Relaxed structures: CaPt3Si

Films of CaPt3Si with (100) faces were cut to different thicknesses. Each has the bulk's composition, and bare surfaces. Indices refer to the conventional cell of the ordered crystal (I4mm). The in-plane lattice was held at the bulk's, and all atoms relaxed.

CaPt3Si (I4mm), relaxed in PBEsol:
{"group": "I4mm", "cell": {"a": 4.018, "c": 10.823}, "sites": [["Ca", "2a", 0, 0, 0.998], ["Pt", "2a", 0, 0, 0.5752], ["Pt", "4b", 0, 0.5, 0.2501], ["Si", "2a", 0, 0, 0.3675]]}

CaPt3Si (I4mm), relaxed in HSE03:
{"group": "I4mm", "cell": {"a": 4.053, "c": 10.828}, "sites": [["Ca", "2a", 0, 0, 0.9984], ["Pt", "2a", 0, 0, 0.5732], ["Pt", "4b", 0, 0.5, 0.2517], ["Si", "2a", 0, 0, 0.3657]]}

CaPt3Si (I4mm), relaxed in HSE06:
{"group": "I4mm", "cell": {"a": 4.051, "c": 10.819}, "sites": [["Ca", "2a", 0, 0, 0.9985], ["Pt", "2a", 0, 0, 0.5731], ["Pt", "4b", 0, 0.5, 0.2518], ["Si", "2a", 0, 0, 0.3656]]}

The (100) surface of CaPt3Si (I4mm), 4.0 Å film, relaxed in r2SCAN:
10
Lattice="4.0507 0 0 0 10.8357 0 0 0 15.009" pbc="T T F"
Si 2.025 1.343 6.15
Pt 0 2.469 6.351
Pt 2.025 9.954 6.637
Ca 2.025 5.707 6.705
Pt 0 8.258 6.964
Pt 2.025 2.84 8.045
Ca 0 0.289 8.304
Pt 0 4.536 8.372
Pt 2.025 7.886 8.658
Si 0 6.761 8.859

The (100) surface of CaPt3Si (I4mm), 4.0 Å film, relaxed in PBEsol:
10
Lattice="4.0181 0 0 0 10.8232 0 0 0 15.009" pbc="T T F"
Si 2.009 1.306 6.123
Pt 0 2.461 6.307
Ca 2.009 5.749 6.71
Pt 2.009 9.919 6.679
Pt 0 8.263 7.021
Pt 2.009 2.852 7.988
Ca 0 0.338 8.299
Pt 0 4.508 8.33
Pt 2.009 7.872 8.702
Si 0 6.717 8.886

The (100) surface of CaPt3Si (I4mm), 4.0 Å film, relaxed in HSE03:
10
Lattice="4.0534 0 0 0 10.8275 0 0 0 15.009" pbc="T T F"
Si 2.027 1.395 6.21
Pt 0 2.513 6.439
Pt 2.027 9.98 6.582
Ca 2.027 5.615 6.702
Pt 0 8.207 6.853
Pt 2.027 2.793 8.156
Ca 0 0.201 8.307
Pt 0 4.566 8.427
Pt 2.027 7.927 8.57
Si 0 6.809 8.799

The (100) surface of CaPt3Si (I4mm), 4.0 Å film, relaxed in HSE06:
10
Lattice="4.0514 0 0 0 10.8181 0 0 0 15.009" pbc="T T F"
Si 2.026 1.402 6.219
Pt 0 2.517 6.457
Pt 2.026 9.976 6.573
Ca 2.026 5.596 6.704
Pt 0 8.195 6.835
Pt 2.026 2.786 8.174
Ca 0 0.187 8.305
Pt 0 4.567 8.436
Pt 2.026 7.926 8.552
Si 0 6.811 8.79

The (100) surface of CaPt3Si (I4mm), 6.0 Å film, relaxed in r2SCAN:
15
Lattice="4.0507 0 0 0 10.8357 0 0 0 17.0181" pbc="T T F"
Si 2.025 1.448 6.33
Pt 2.025 10.017 6.428
Ca 2.025 5.538 6.6
Pt 0 2.533 6.669
Pt 0 8.263 6.678
Pt 2.025 2.704 8.509
Pt 0 4.588 8.509
Si 0 6.849 8.509
Pt 2.025 8.071 8.509
Ca 0 10.8 8.509
Pt 0 2.533 10.349
Pt 0 8.263 10.34
Ca 2.025 5.538 10.418
Pt 2.025 10.017 10.59
Si 2.025 1.448 10.688

The (100) surface of CaPt3Si (I4mm), 6.0 Å film, relaxed in PBEsol:
15
Lattice="4.0181 0 0 0 10.8232 0 0 0 17.0181" pbc="T T F"
Si 2.009 1.431 6.336
Pt 2.009 9.989 6.444
Ca 2.009 5.537 6.614
Pt 0 2.541 6.684
Pt 0 8.261 6.684
Pt 2.009 2.71 8.509
Pt 0 4.575 8.509
Si 0 6.835 8.509
Pt 2.009 8.083 8.509
Ca 0 10.785 8.509
Pt 0 2.541 10.334
Pt 0 8.261 10.334
Ca 2.009 5.537 10.404
Pt 2.009 9.989 10.574
Si 2.009 1.431 10.683

The (100) surface of CaPt3Si (I4mm), 6.0 Å film, relaxed in HSE03:
15
Lattice="4.0534 0 0 0 10.8275 0 0 0 17.0181" pbc="T T F"
Si 2.027 1.452 6.344
Pt 2.027 10.02 6.422
Ca 2.027 5.537 6.596
Pt 0 2.535 6.668
Pt 0 8.229 6.667
Pt 2.027 2.702 8.509
Pt 0 4.595 8.509
Si 0 6.853 8.509
Pt 2.027 8.074 8.509
Ca 0 10.772 8.509
Pt 0 2.535 10.351
Ca 2.027 5.537 10.422
Pt 0 8.229 10.351
Pt 2.027 10.02 10.596
Si 2.027 1.452 10.674

The (100) surface of CaPt3Si (I4mm), 6.0 Å film, relaxed in HSE06:
15
Lattice="4.0514 0 0 0 10.8181 0 0 0 17.0181" pbc="T T F"
Si 2.026 1.451 6.346
Pt 2.026 10.012 6.424
Ca 2.026 5.534 6.597
Pt 0 2.535 6.67
Pt 0 8.218 6.668
Pt 2.026 2.699 8.509
Pt 0 4.591 8.509
Si 0 6.847 8.509
Pt 2.026 8.069 8.509
Ca 0 10.761 8.509
Pt 0 2.535 10.349
Ca 2.026 5.534 10.421
Pt 0 8.218 10.351
Pt 2.026 10.012 10.594
Si 2.026 1.451 10.672

The (100) surface of CaPt3Si (I4mm), 8.0 Å film, relaxed in r2SCAN:
20
Lattice="4.0507 0 0 0 10.8357 0 0 0 19.0271" pbc="T T F"
Si 2.025 1.41 6.239
Pt 2.025 9.987 6.425
Pt 0 2.486 6.604
Ca 2.025 5.678 6.575
Pt 0 8.293 6.763
Pt 0 4.59 8.349
Pt 2.025 2.682 8.446
Ca 0 10.832 8.461
Si 0 6.839 8.578
Pt 2.025 8.082 8.577
Si 2.025 1.421 10.449
Pt 0 2.664 10.45
Ca 2.025 5.414 10.566
Pt 0 8.1 10.581
Pt 2.025 10.008 10.678
Pt 2.025 2.875 12.264
Pt 2.025 7.904 12.423
Ca 0 0.26 12.452
Pt 0 4.569 12.603
Si 0 6.827 12.789

The (100) surface of CaPt3Si (I4mm), 8.0 Å film, relaxed in PBEsol:
20
Lattice="4.0181 0 0 0 10.8232 0 0 0 19.0271" pbc="T T F"
Si 2.009 1.39 6.253
Pt 2.009 9.956 6.457
Pt 0 2.488 6.622
Ca 2.009 5.689 6.596
Pt 0 8.283 6.783
Pt 2.009 2.697 8.447
Pt 0 4.577 8.352
Ca 0 10.812 8.475
Si 0 6.823 8.596
Pt 2.009 8.094 8.594
Si 2.009 1.412 10.431
Pt 0 2.682 10.433
Ca 2.009 5.4 10.552
Pt 0 8.109 10.58
Pt 2.009 9.989 10.675
Pt 2.009 2.872 12.244
Ca 0 0.277 12.431
Pt 2.009 7.9 12.405
Pt 0 4.544 12.571
Si 0 6.801 12.774

The (100) surface of CaPt3Si (I4mm), 8.0 Å film, relaxed in HSE03:
20
Lattice="4.0534 0 0 0 10.8275 0 0 0 19.0271" pbc="T T F"
Si 2.027 1.413 6.247
Pt 2.027 9.991 6.409
Pt 0 2.484 6.603
Ca 2.027 5.674 6.572
Pt 0 8.272 6.76
Pt 0 4.596 8.35
Pt 2.027 2.679 8.446
Ca 0 10.806 8.462
Si 0 6.842 8.579
Pt 2.027 8.078 8.579
Si 2.027 1.428 10.448
Pt 0 2.664 10.448
Ca 2.027 5.393 10.565
Pt 0 8.092 10.581
Pt 2.027 10.009 10.677
Pt 2.027 2.858 12.267
Pt 2.027 7.898 12.424
Ca 0 0.26 12.455
Pt 0 4.577 12.618
Si 0 6.826 12.78

The (100) surface of CaPt3Si (I4mm), 8.0 Å film, relaxed in HSE06:
20
Lattice="4.0514 0 0 0 10.8181 0 0 0 19.0271" pbc="T T F"
Si 2.026 1.413 6.244
Pt 2.026 9.984 6.407
Pt 0 2.479 6.607
Ca 2.026 5.667 6.577
Pt 0 8.27 6.767
Pt 0 4.59 8.349
Pt 2.026 2.676 8.447
Ca 0 10.797 8.464
Si 0 6.835 8.58
Pt 2.026 8.069 8.581
Si 2.026 1.426 10.447
Pt 0 2.66 10.447
Ca 2.026 5.388 10.563
Pt 0 8.085 10.581
Pt 2.026 9.999 10.678
Pt 2.026 2.861 12.26
Pt 2.026 7.888 12.421
Ca 0 0.258 12.451
Pt 0 4.575 12.62
Si 0 6.822 12.783
